Relaxed structures: P63cm GdInO3(10-10) on P21/c As2Se3(010)

2 cells of GdInO3(10-10) on 3 of As2Se3(010), with [0001] along [101]; the film is strained by +2.2% and −1.5% in the plane and −0.2% along its normal. The learned potential PET-MAD placed the film on the substrate, for up to three pairs of terminations. DFT then relaxed up to 6 Å on each side of the interface, with the rest of the substrate held and the rest of the film rigid, and the same atoms of each slab alone.

The strained slab of P63cm GdInO3(10-10) alone (48 Gd, 48 In and 144 O atoms), relaxed in r2SCAN+rVV10:
240
Lattice="-0.1093 12.1222 0 -12.9189 0 0 0 0 33.6" pbc="T T F"
O -10.963 1.219 6.701
O -4.504 1.219 6.701
O -6.716 7.29 6.697
O -0.257 7.29 6.697
O -8.681 2.794 6.854
O -2.222 2.794 6.854
O -9.025 8.849 6.851
O -2.566 8.849 6.851
Gd -8.814 0.476 7.01
Gd -2.354 0.476 7.01
In -10.742 3.224 6.952
In -4.282 3.224 6.952
O -10.744 5.232 6.973
O -4.284 5.232 6.973
Gd -8.86 6.536 7.009
Gd -2.401 6.536 7.009
In -6.968 9.291 6.954
In -0.508 9.291 6.954
O -7.028 11.298 6.985
O -0.568 11.298 6.984
O -7.7 5.333 8.482
O -1.241 5.333 8.482
O -10.072 11.392 8.483
O -3.612 11.392 8.483
Gd -12.04 0.37 8.562
Gd -5.581 0.37 8.562
In -7.69 3.246 8.62
In -1.231 3.246 8.62
Gd -12.093 6.433 8.557
Gd -5.633 6.433 8.557
In -10.022 9.305 8.614
In -3.562 9.305 8.614
O -12.057 2.922 8.657
O -5.597 2.922 8.658
O -12.114 8.988 8.66
O -5.654 8.988 8.661
O -7.783 1.133 8.841
O -1.323 1.133 8.841
O -9.896 7.192 8.84
O -3.437 7.192 8.84
O -10.785 1.132 10.443
O -4.325 1.133 10.443
O -8.828 3.577 10.439
O -2.368 3.577 10.439
O -6.89 7.191 10.44
O -0.431 7.191 10.44
O -8.899 9.637 10.44
O -2.439 9.637 10.44
In -10.971 3.208 10.473
In -4.511 3.208 10.473
O -11.189 5.262 10.461
O -4.729 5.262 10.461
Gd -8.866 5.985 10.492
Gd -2.407 5.985 10.492
In -6.75 9.269 10.474
In -0.291 9.269 10.474
O -6.582 11.326 10.463
O -0.123 11.326 10.464
Gd -8.912 12.044 10.492
Gd -2.452 12.044 10.492
O -7.812 1.132 12.129
O -1.353 1.132 12.129
O -9.866 7.196 12.129
O -3.407 7.196 12.129
Gd -12.04 0.374 12.279
Gd -5.581 0.374 12.279
O -12.081 2.882 12.28
O -5.621 2.882 12.28
In -7.753 3.21 12.276
In -1.293 3.21 12.276
Gd -12.091 6.435 12.279
Gd -5.631 6.435 12.279
O -12.093 8.943 12.278
O -5.633 8.943 12.278
In -9.964 9.272 12.283
In -3.504 9.272 12.283
O -7.689 5.273 12.433
O -1.229 5.273 12.433
O -10.079 11.331 12.435
O -3.62 11.331 12.435
O -10.919 5.272 13.944
O -4.46 5.272 13.944
O -6.848 11.332 13.947
O -0.388 11.332 13.947
Gd -8.811 0.374 14.1
Gd -2.351 0.374 14.1
O -8.851 2.883 14.098
O -2.391 2.883 14.098
In -10.982 3.211 14.1
In -4.522 3.211 14.1
Gd -8.861 6.434 14.1
Gd -2.402 6.434 14.1
O -8.862 8.943 14.103
O -2.403 8.943 14.103
In -6.734 9.271 14.1
In -0.274 9.271 14.1
O -11.04 1.133 14.25
O -4.581 1.133 14.25
O -6.637 7.195 14.25
O -0.178 7.195 14.25
O -7.564 1.135 15.922
O -1.104 1.135 15.922
In -7.759 3.213 15.921
In -1.3 3.213 15.921
O -12.087 3.578 15.92
O -5.627 3.578 15.92
O -7.951 5.27 15.921
O -1.491 5.27 15.921
Gd -12.091 5.993 15.922
Gd -5.632 5.993 15.922
O -10.115 7.192 15.922
O -3.655 7.192 15.922
In -9.963 9.272 15.923
In -3.503 9.272 15.923
O -12.099 9.637 15.924
O -5.639 9.637 15.924
O -9.816 11.334 15.923
O -3.357 11.334 15.923
Gd -12.145 12.054 15.922
Gd -5.685 12.054 15.922
O -11.042 1.132 17.594
O -4.582 1.132 17.594
O -6.637 7.196 17.594
O -0.177 7.196 17.594
Gd -8.811 0.374 17.744
Gd -2.351 0.374 17.744
O -8.851 2.882 17.744
O -2.391 2.882 17.744
In -10.983 3.21 17.741
In -4.523 3.21 17.741
Gd -8.861 6.435 17.744
Gd -2.402 6.435 17.744
O -8.863 8.943 17.743
O -2.404 8.943 17.743
In -6.734 9.272 17.748
In -0.274 9.272 17.748
O -10.919 5.273 17.898
O -4.459 5.273 17.898
O -6.849 11.331 17.899
O -0.39 11.331 17.899
O -7.689 5.272 19.409
O -1.23 5.272 19.409
O -10.078 11.332 19.412
O -3.618 11.332 19.412
Gd -12.04 0.374 19.565
Gd -5.581 0.374 19.565
O -12.08 2.883 19.563
O -5.621 2.883 19.563
In -7.752 3.211 19.565
In -1.293 3.211 19.565
Gd -12.091 6.434 19.565
Gd -5.631 6.434 19.565
O -12.092 8.943 19.568
O -5.632 8.943 19.568
In -9.963 9.271 19.565
In -3.504 9.271 19.565
O -7.811 1.133 19.715
O -1.351 1.133 19.715
O -9.867 7.195 19.715
O -3.408 7.195 19.715
O -10.793 1.135 21.387
O -4.334 1.135 21.387
In -10.989 3.213 21.386
In -4.529 3.213 21.386
O -8.857 3.578 21.385
O -2.397 3.578 21.385
O -11.181 5.27 21.386
O -4.721 5.27 21.386
Gd -8.862 5.993 21.387
Gd -2.402 5.993 21.387
O -6.885 7.192 21.387
O -0.426 7.192 21.387
In -6.733 9.272 21.388
In -0.274 9.272 21.388
O -8.869 9.637 21.389
O -2.41 9.637 21.389
O -6.587 11.334 21.388
O -0.127 11.334 21.388
Gd -8.915 12.054 21.387
Gd -2.456 12.054 21.387
O -7.808 1.117 23.032
O -1.349 1.117 23.032
O -9.868 7.179 23.033
O -3.408 7.179 23.033
Gd -12.046 0.387 23.141
Gd -5.586 0.387 23.141
Gd -12.085 6.444 23.14
Gd -5.625 6.444 23.14
O -12.063 2.875 23.21
O -5.603 2.875 23.21
In -7.737 3.196 23.168
In -1.277 3.196 23.168
O -12.11 8.931 23.206
O -5.65 8.931 23.206
In -9.979 9.257 23.175
In -3.52 9.257 23.175
O -7.688 5.265 23.334
O -1.229 5.265 23.334
O -10.081 11.325 23.333
O -3.621 11.325 23.333
O -10.883 5.285 24.783
O -4.423 5.285 24.783
O -6.886 11.34 24.779
O -0.427 11.34 24.779
O -8.825 2.814 24.978
O -2.366 2.814 24.978
In -10.907 3.184 25.01
In -4.447 3.184 25.01
O -8.893 8.876 24.985
O -2.433 8.876 24.985
In -6.812 9.241 25.002
In -0.352 9.241 25.002
Gd -8.821 0.347 25.061
Gd -2.361 0.347 25.061
O -11.036 1.082 25.11
O -4.577 1.082 25.11
Gd -8.852 6.41 25.065
Gd -2.392 6.41 25.065
O -6.644 7.143 25.11
O -0.184 7.143 25.11
In -7.478 3.168 26.642
In -1.018 3.168 26.642
Gd -12.058 5.894 26.557
Gd -5.599 5.894 26.557
In -10.254 9.235 26.644
In -3.794 9.235 26.644
Gd -12.18 11.951 26.555
Gd -5.721 11.951 26.555
O -7.803 5.167 26.692
O -1.343 5.167 26.692
O -9.967 11.238 26.691
O -3.508 11.238 26.691
O -7.383 1.155 26.803
O -0.923 1.155 26.803
O -11.888 3.649 26.781
O -5.429 3.649 26.781
O -10.297 7.224 26.82
O -3.838 7.224 26.82
O -12.31 9.702 26.782
O -5.851 9.702 26.782

The interface (60 As, 48 Gd, 48 In, 144 O and 90 Se atoms), relaxed in r2SCAN+rVV10:
390
Lattice="-0.1093 12.1222 0 -12.9189 0 0 0 0 60.48" pbc="T T F"
Se -10.605 10.37 7.585
Se -6.299 10.37 7.585
Se -1.993 10.37 7.585
Se -10.54 4.961 7.74
Se -6.233 4.961 7.74
Se -1.927 4.961 7.74
As -9.066 12.05 8.434
As -4.759 12.05 8.434
As -0.453 12.05 8.434
As -8.979 3.297 8.576
As -4.673 3.297 8.576
As -0.366 3.297 8.576
Se -12.588 7.639 8.633
Se -8.281 7.639 8.633
Se -3.975 7.639 8.633
Se -10.387 1.573 9.573
Se -6.081 1.573 9.573
Se -1.774 1.573 9.573
As -11.174 9.346 9.668
As -6.867 9.346 9.668
As -2.561 9.346 9.668
As -11.174 6.024 9.786
As -6.868 6.024 9.786
As -2.561 6.024 9.786
Se -12.748 11.004 10.492
Se -8.441 11.004 10.492
Se -4.135 11.004 10.492
Se -12.702 4.325 10.669
Se -8.396 4.325 10.669
Se -4.09 4.325 10.669
Se -8.796 7.921 12.569
Se -4.489 7.921 12.569
Se -0.183 7.921 12.569
Se -8.742 1.185 12.853
Se -4.435 1.185 12.853
Se -0.129 1.185 12.853
As -10.304 6.195 13.416
As -5.997 6.195 13.416
As -1.691 6.195 13.416
As -10.311 2.859 13.634
As -6.005 2.859 13.634
As -1.698 2.859 13.634
Se -11.113 10.65 13.681
Se -6.807 10.65 13.681
Se -2.501 10.65 13.681
Se -8.906 4.589 14.641
Se -4.599 4.589 14.641
Se -0.293 4.589 14.641
As -12.519 8.92 14.688
As -8.212 8.92 14.688
As -3.906 8.92 14.688
As -12.402 0.134 14.906
As -8.096 0.134 14.906
As -3.79 0.134 14.906
Se -10.949 7.246 15.469
Se -6.643 7.246 15.469
Se -2.337 7.246 15.469
Se -10.894 1.86 15.753
Se -6.588 1.86 15.753
Se -2.281 1.86 15.753
Se -10.747 10.262 17.56
Se -6.441 10.262 17.56
Se -2.134 10.262 17.56
Se -10.692 4.877 17.844
Se -6.385 4.877 17.844
Se -2.079 4.877 17.844
As -9.239 11.988 18.407
As -4.932 11.988 18.407
As -0.626 11.988 18.407
As -9.122 3.203 18.625
As -4.816 3.203 18.625
As -0.51 3.203 18.625
Se -12.735 7.533 18.672
Se -8.429 7.533 18.672
Se -4.123 7.533 18.672
Se -10.527 1.472 19.632
Se -6.221 1.472 19.632
Se -1.915 1.472 19.632
As -11.33 9.264 19.678
As -7.024 9.264 19.678
As -2.717 9.264 19.678
As -11.337 5.927 19.897
As -7.031 5.927 19.897
As -2.725 5.927 19.897
Se -12.899 10.938 20.46
Se -8.593 10.938 20.46
Se -4.287 10.938 20.46
Se -12.845 4.201 20.744
Se -8.539 4.201 20.744
Se -4.233 4.201 20.744
Se -8.796 7.921 22.551
Se -4.489 7.921 22.551
Se -0.183 7.921 22.551
Se -8.742 1.185 22.835
Se -4.435 1.185 22.835
Se -0.129 1.185 22.835
As -10.304 6.195 23.398
As -5.997 6.195 23.398
As -1.691 6.195 23.398
As -10.311 2.859 23.616
As -6.005 2.859 23.616
As -1.698 2.859 23.616
Se -11.113 10.65 23.663
Se -6.807 10.65 23.663
Se -2.501 10.65 23.663
Se -8.906 4.589 24.623
Se -4.599 4.589 24.623
Se -0.293 4.589 24.623
As -12.519 8.92 24.67
As -8.212 8.92 24.67
As -3.906 8.92 24.67
As -12.402 0.134 24.888
As -8.096 0.134 24.888
As -3.79 0.134 24.888
Se -10.949 7.246 25.451
Se -6.643 7.246 25.451
Se -2.337 7.246 25.451
Se -10.894 1.86 25.735
Se -6.588 1.86 25.735
Se -2.281 1.86 25.735
Se -1.985 10.341 27.441
Se -10.552 4.94 27.633
Se -10.394 10.274 27.715
Se -6.243 10.301 27.749
Se -6.063 4.914 27.872
Se -1.927 5.007 28.072
As -9.026 3.178 28.243
As -0.5 12.106 28.239
As -4.737 12.032 28.489
As -8.936 12.01 28.627
As -0.275 3.37 28.688
As -4.566 3.248 28.819
Se -12.52 7.588 28.765
Se -3.95 7.596 28.835
Se -8.185 7.668 28.76
Se -10.341 1.543 29.533
As -2.402 9.326 29.6
Se -1.631 1.569 29.666
Se -6.014 1.496 29.759
As -10.901 5.976 29.8
As -11.21 9.335 29.767
As -6.933 5.907 29.854
As -6.778 9.323 29.912
As -2.592 6.019 30.168
Se -12.775 11.116 30.307
Se -8.55 4.191 30.355
Se -3.861 11.032 30.502
Se -8.389 10.948 30.748
Se -12.338 4.277 30.777
Se -4.163 4.317 30.948
O -6.879 8.841 32.838
O -8.518 5.283 32.914
O -2.126 5.25 32.895
O -10.961 7.26 32.874
O -4.455 7.305 32.914
O -0.393 8.836 32.899
O -11.385 11.28 32.938
O -8.883 1.245 33.01
O -2.464 1.19 32.988
O -0.183 2.776 33.001
O -6.542 2.85 32.974
In -2.24 3.203 33
Gd -0.287 6.553 33.033
In -11.243 9.266 33.01
In -4.805 9.293 33.01
O -5.002 11.299 33.045
Gd -0.209 0.503 33.06
Gd -6.65 0.566 33.059
In -8.604 3.242 33.068
Gd -6.689 6.554 33.08
O -12.163 5.338 34.544
O -5.674 5.348 34.592
Gd -9.937 6.089 34.623
O -7.764 11.393 34.557
O -1.3 11.384 34.575
Gd -9.991 12.118 34.633
Gd -3.43 0 34.667
In -12.021 3.237 34.707
In -5.54 3.247 34.739
O -9.929 3.615 34.729
O -3.451 3.593 34.741
Gd -3.463 6.079 34.658
In -7.851 9.306 34.656
In -1.396 9.29 34.675
O -9.956 9.596 34.713
O -3.497 9.617 34.72
O -11.926 1.144 34.886
O -5.471 1.166 34.926
O -7.867 7.221 34.882
O -1.423 7.199 34.884
O -8.712 1.176 36.376
O -2.241 1.169 36.388
O -11.102 7.226 36.364
O -4.641 7.231 36.38
In -8.825 3.236 36.541
In -2.349 3.228 36.544
O -6.688 3.569 36.535
O -0.212 3.56 36.524
In -11.046 9.286 36.539
In -4.59 9.289 36.542
O -6.739 9.602 36.498
O -0.274 9.599 36.506
Gd -6.703 6.061 36.566
Gd -0.236 6.057 36.553
Gd -6.754 12.109 36.551
Gd -0.286 12.107 36.554
O -8.928 5.314 36.667
O -2.459 5.304 36.681
O -10.976 11.355 36.681
O -4.527 11.355 36.699
O -9.931 8.916 38.35
O -3.471 8.916 38.35
Gd -9.873 0.44 38.352
Gd -3.413 0.44 38.352
O -12.201 1.16 38.353
O -5.741 1.16 38.353
O -9.918 2.856 38.354
O -3.459 2.856 38.354
In -12.054 3.222 38.353
In -5.595 3.222 38.353
O -11.902 5.302 38.352
O -5.443 5.302 38.352
Gd -9.926 6.501 38.352
Gd -3.466 6.501 38.352
O -7.607 7.224 38.351
O -1.147 7.224 38.351
In -7.799 9.281 38.351
In -1.339 9.281 38.351
O -7.994 11.359 38.351
O -1.535 11.359 38.351
O -8.921 5.298 40.024
O -2.462 5.298 40.024
O -10.976 11.362 40.024
O -4.516 11.362 40.024
In -8.824 3.222 40.178
In -2.365 3.222 40.178
O -6.695 3.551 40.173
O -0.235 3.551 40.173
Gd -6.697 6.059 40.174
Gd -0.237 6.059 40.174
In -11.035 9.284 40.171
In -4.575 9.284 40.171
O -6.707 9.612 40.174
O -0.248 9.612 40.174
Gd -6.747 12.12 40.174
Gd -0.288 12.12 40.174
O -8.708 1.163 40.329
O -2.249 1.163 40.329
O -11.099 7.221 40.327
O -4.639 7.221 40.327
O -11.94 1.162 41.842
O -5.48 1.162 41.842
O -7.868 7.222 41.838
O -1.409 7.222 41.838
In -12.054 3.222 41.994
In -5.594 3.222 41.994
O -9.925 3.551 41.997
O -3.466 3.551 41.997
Gd -9.927 6.06 41.995
Gd -3.467 6.06 41.995
In -7.806 9.284 41.994
In -1.346 9.284 41.994
O -9.937 9.611 41.993
O -3.477 9.611 41.993
Gd -9.977 12.12 41.995
Gd -3.517 12.12 41.995
O -12.15 5.299 42.145
O -5.691 5.299 42.145
O -7.747 11.361 42.145
O -1.288 11.361 42.145
Gd -6.643 0.44 43.817
Gd -0.183 0.44 43.817
O -8.971 1.16 43.818
O -2.511 1.16 43.818
O -6.689 2.856 43.819
O -0.229 2.856 43.819
In -8.825 3.222 43.818
In -2.365 3.222 43.818
O -8.673 5.302 43.817
O -2.213 5.302 43.817
Gd -6.696 6.501 43.816
Gd -0.236 6.501 43.816
O -10.837 7.224 43.816
O -4.377 7.224 43.816
O -6.701 8.916 43.815
O -0.241 8.916 43.815
In -11.028 9.281 43.816
In -4.569 9.281 43.816
O -11.224 11.359 43.816
O -4.764 11.359 43.816
O -12.151 5.298 45.489
O -5.691 5.298 45.489
O -7.746 11.362 45.489
O -1.286 11.362 45.489
In -12.054 3.222 45.643
In -5.594 3.222 45.643
O -9.924 3.551 45.638
O -3.465 3.551 45.638
Gd -9.926 6.059 45.639
Gd -3.467 6.059 45.639
In -7.805 9.284 45.636
In -1.345 9.284 45.636
O -9.937 9.612 45.639
O -3.477 9.612 45.639
Gd -9.977 12.12 45.639
Gd -3.518 12.12 45.639
O -11.938 1.163 45.794
O -5.479 1.163 45.794
O -7.869 7.221 45.792
O -1.409 7.221 45.792
O -8.71 1.162 47.307
O -2.251 1.162 47.307
O -11.098 7.222 47.303
O -4.639 7.222 47.303
In -8.824 3.222 47.459
In -2.365 3.222 47.459
O -6.696 3.551 47.462
O -0.236 3.551 47.462
Gd -6.697 6.06 47.46
Gd -0.237 6.06 47.46
In -11.035 9.284 47.459
In -4.576 9.284 47.459
O -6.707 9.611 47.458
O -0.248 9.611 47.458
Gd -6.747 12.12 47.46
Gd -0.288 12.12 47.46
O -8.921 5.299 47.61
O -2.461 5.299 47.61
O -10.977 11.361 47.61
O -4.517 11.361 47.61
Gd -9.874 0.444 49.215
Gd -3.415 0.444 49.215
O -12.209 1.156 49.248
O -5.75 1.156 49.248
In -12.031 3.22 49.239
In -5.571 3.22 49.239
Gd -9.923 6.505 49.214
Gd -3.463 6.505 49.214
O -7.596 7.22 49.249
O -1.137 7.22 49.249
In -7.823 9.28 49.237
In -1.363 9.28 49.237
O -9.899 2.838 49.284
O -3.44 2.838 49.284
O -11.895 5.307 49.267
O -5.435 5.307 49.267
O -9.948 8.898 49.279
O -3.489 8.898 49.279
O -8.002 11.365 49.265
O -1.542 11.365 49.265
O -8.885 5.303 50.838
O -2.425 5.303 50.838
O -11.01 11.363 50.836
O -4.551 11.363 50.836
O -6.672 3.518 51.04
O -0.213 3.518 51.04
O -6.731 9.582 51.042
O -0.272 9.582 51.042
In -8.755 3.187 51.091
In -2.295 3.187 51.091
Gd -6.693 6.051 51.128
Gd -0.234 6.051 51.128
In -11.108 9.246 51.08
In -4.649 9.246 51.08
Gd -6.749 12.115 51.124
Gd -0.289 12.115 51.124
O -8.704 1.098 51.203
O -2.244 1.098 51.203
O -11.102 7.157 51.202
O -4.642 7.157 51.202
Gd -9.928 5.945 52.635
Gd -3.468 5.945 52.635
Gd -9.973 12.003 52.635
Gd -3.514 12.003 52.635
O -11.728 1.187 52.695
O -5.269 1.187 52.695
In -11.783 3.198 52.718
In -5.324 3.198 52.718
O -8.075 7.251 52.706
O -1.616 7.251 52.706
In -8.081 9.265 52.717
In -1.622 9.265 52.717
O -9.726 3.661 52.863
O -3.267 3.661 52.863
O -10.141 9.714 52.857
O -3.682 9.714 52.857
O -12.04 5.204 52.959
O -5.581 5.204 52.959
O -7.855 11.275 52.953
O -1.396 11.275 52.953

The strained slab of P63cm GdInO3(10-10) alone (48 Gd, 48 In and 144 O atoms), relaxed in r2SCAN+rVV10:
240
Lattice="-0.1093 12.1222 0 -12.9189 0 0 0 0 33.6" pbc="T T F"
O -8.518 5.258 6.716
O -2.058 5.258 6.716
O -11.361 11.326 6.727
O -4.901 11.326 6.727
O -8.835 1.25 6.831
O -2.375 1.25 6.831
O -6.503 2.811 6.789
O -0.044 2.811 6.789
O -10.954 7.322 6.829
O -4.494 7.322 6.829
O -6.86 8.865 6.787
O -0.401 8.865 6.787
Gd -6.599 0.529 6.947
Gd -0.139 0.529 6.947
In -8.561 3.251 6.894
In -2.102 3.251 6.894
Gd -6.721 6.588 6.947
Gd -0.262 6.588 6.947
In -11.268 9.318 6.892
In -4.808 9.318 6.892
O -12.148 5.343 8.433
O -5.688 5.343 8.433
O -7.731 11.405 8.432
O -1.272 11.405 8.432
Gd -9.85 0.018 8.489
Gd -3.39 0.018 8.489
Gd -9.925 6.077 8.482
Gd -3.465 6.077 8.482
In -11.979 3.248 8.564
In -5.52 3.248 8.564
O -9.889 3.598 8.582
O -3.429 3.598 8.582
In -7.859 9.306 8.553
In -1.4 9.306 8.553
O -9.952 9.663 8.585
O -3.492 9.663 8.585
O -11.9 1.151 8.759
O -5.441 1.151 8.759
O -7.886 7.208 8.757
O -1.427 7.208 8.757
O -8.696 1.175 10.234
O -2.237 1.175 10.234
O -11.089 7.234 10.23
O -4.63 7.234 10.23
In -8.804 3.234 10.402
In -2.345 3.234 10.402
O -6.659 3.551 10.377
O -0.199 3.551 10.377
Gd -6.69 6.055 10.425
Gd -0.23 6.055 10.425
In -11.037 9.294 10.403
In -4.577 9.294 10.403
O -6.726 9.61 10.371
O -0.266 9.61 10.371
Gd -6.734 12.114 10.425
Gd -0.275 12.114 10.425
O -8.912 5.305 10.54
O -2.452 5.305 10.54
O -10.97 11.366 10.542
O -4.51 11.366 10.542
Gd -9.863 0.443 12.213
Gd -3.403 0.443 12.213
O -12.191 1.164 12.214
O -5.731 1.164 12.214
O -9.909 2.86 12.215
O -3.449 2.86 12.215
In -12.045 3.225 12.214
In -5.585 3.225 12.214
O -11.893 5.305 12.213
O -5.433 5.305 12.213
Gd -9.916 6.504 12.213
Gd -3.457 6.504 12.213
O -7.597 7.227 12.212
O -1.138 7.227 12.212
O -9.921 8.92 12.211
O -3.461 8.92 12.211
In -7.789 9.284 12.212
In -1.329 9.284 12.212
O -7.984 11.363 12.213
O -1.525 11.363 12.213
O -8.911 5.302 13.886
O -2.452 5.302 13.886
O -10.966 11.365 13.885
O -4.506 11.365 13.885
Gd -6.628 0.001 14.035
Gd -0.169 0.001 14.035
In -8.814 3.226 14.039
In -2.355 3.226 14.039
O -6.685 3.555 14.034
O -0.225 3.555 14.034
Gd -6.687 6.062 14.035
Gd -0.227 6.062 14.035
In -11.025 9.287 14.032
In -4.565 9.287 14.032
O -6.697 9.616 14.036
O -0.238 9.616 14.036
O -8.699 1.166 14.191
O -2.239 1.166 14.191
O -11.089 7.225 14.189
O -4.629 7.225 14.189
O -11.93 1.165 15.703
O -5.47 1.165 15.703
O -7.859 7.225 15.7
O -1.399 7.225 15.7
Gd -9.858 0.001 15.856
Gd -3.398 0.001 15.856
In -12.044 3.226 15.856
In -5.585 3.226 15.856
O -9.916 3.555 15.859
O -3.456 3.555 15.859
Gd -9.917 6.063 15.856
Gd -3.457 6.063 15.856
In -7.796 9.287 15.856
In -1.336 9.287 15.856
O -9.927 9.614 15.854
O -3.468 9.614 15.854
O -12.141 5.303 16.006
O -5.681 5.303 16.006
O -7.737 11.364 16.006
O -1.278 11.364 16.006
Gd -6.633 0.443 17.678
Gd -0.174 0.443 17.678
O -8.961 1.164 17.68
O -2.502 1.164 17.68
O -6.679 2.86 17.68
O -0.219 2.86 17.68
In -8.815 3.225 17.679
In -2.355 3.225 17.679
O -8.663 5.305 17.678
O -2.204 5.305 17.678
Gd -6.686 6.504 17.678
Gd -0.227 6.504 17.678
O -10.827 7.227 17.677
O -4.367 7.227 17.677
O -6.691 8.92 17.676
O -0.232 8.92 17.676
In -11.018 9.284 17.677
In -4.559 9.284 17.677
O -11.214 11.363 17.678
O -4.755 11.363 17.678
O -12.141 5.302 19.351
O -5.682 5.302 19.351
O -7.736 11.365 19.35
O -1.276 11.365 19.35
Gd -9.858 0.001 19.5
Gd -3.398 0.001 19.5
In -12.044 3.226 19.504
In -5.584 3.226 19.504
O -9.915 3.555 19.5
O -3.455 3.555 19.5
Gd -9.917 6.062 19.5
Gd -3.457 6.062 19.5
In -7.795 9.287 19.497
In -1.336 9.287 19.497
O -9.927 9.616 19.501
O -3.467 9.616 19.501
O -11.928 1.166 19.656
O -5.469 1.166 19.656
O -7.859 7.225 19.654
O -1.4 7.225 19.654
O -8.7 1.165 21.168
O -2.241 1.165 21.168
O -11.088 7.225 21.165
O -4.629 7.225 21.165
Gd -6.628 0.001 21.321
Gd -0.168 0.001 21.321
In -8.814 3.226 21.321
In -2.355 3.226 21.321
O -6.686 3.555 21.324
O -0.227 3.555 21.324
Gd -6.687 6.063 21.321
Gd -0.228 6.063 21.321
In -11.026 9.287 21.321
In -4.566 9.287 21.321
O -6.697 9.614 21.319
O -0.238 9.614 21.319
O -8.911 5.303 21.471
O -2.451 5.303 21.471
O -10.967 11.364 21.471
O -4.508 11.364 21.471
Gd -9.865 0.447 23.076
Gd -3.405 0.447 23.076
O -12.199 1.159 23.11
O -5.74 1.159 23.11
O -9.889 2.841 23.145
O -3.43 2.841 23.145
In -12.021 3.223 23.101
In -5.561 3.223 23.101
O -11.885 5.311 23.128
O -5.425 5.311 23.128
Gd -9.913 6.508 23.075
Gd -3.454 6.508 23.075
O -7.586 7.223 23.11
O -1.127 7.223 23.11
O -9.938 8.901 23.14
O -3.479 8.901 23.14
In -7.813 9.283 23.098
In -1.353 9.283 23.098
O -7.992 11.369 23.127
O -1.533 11.369 23.127
O -8.875 5.306 24.699
O -2.415 5.306 24.699
O -11 11.366 24.698
O -4.541 11.366 24.698
O -6.663 3.522 24.901
O -0.203 3.522 24.901
In -11.098 9.249 24.941
In -4.639 9.249 24.941
O -6.722 9.585 24.903
O -0.262 9.585 24.903
In -8.745 3.19 24.952
In -2.285 3.19 24.952
Gd -6.684 6.054 24.989
Gd -0.224 6.054 24.989
Gd -6.739 12.118 24.985
Gd -0.28 12.118 24.985
O -8.694 1.101 25.064
O -2.234 1.101 25.064
O -11.092 7.16 25.064
O -4.633 7.16 25.064
Gd -9.918 5.948 26.497
Gd -3.458 5.948 26.497
Gd -9.963 12.006 26.497
Gd -3.504 12.006 26.497
O -11.718 1.19 26.556
O -5.259 1.19 26.556
In -11.774 3.201 26.579
In -5.314 3.201 26.579
O -8.065 7.255 26.567
O -1.606 7.255 26.567
In -8.072 9.268 26.578
In -1.612 9.268 26.578
O -9.716 3.664 26.724
O -3.257 3.664 26.724
O -10.132 9.717 26.718
O -3.672 9.717 26.718
O -12.03 5.207 26.82
O -5.571 5.207 26.82
O -7.845 11.278 26.814
O -1.386 11.278 26.814
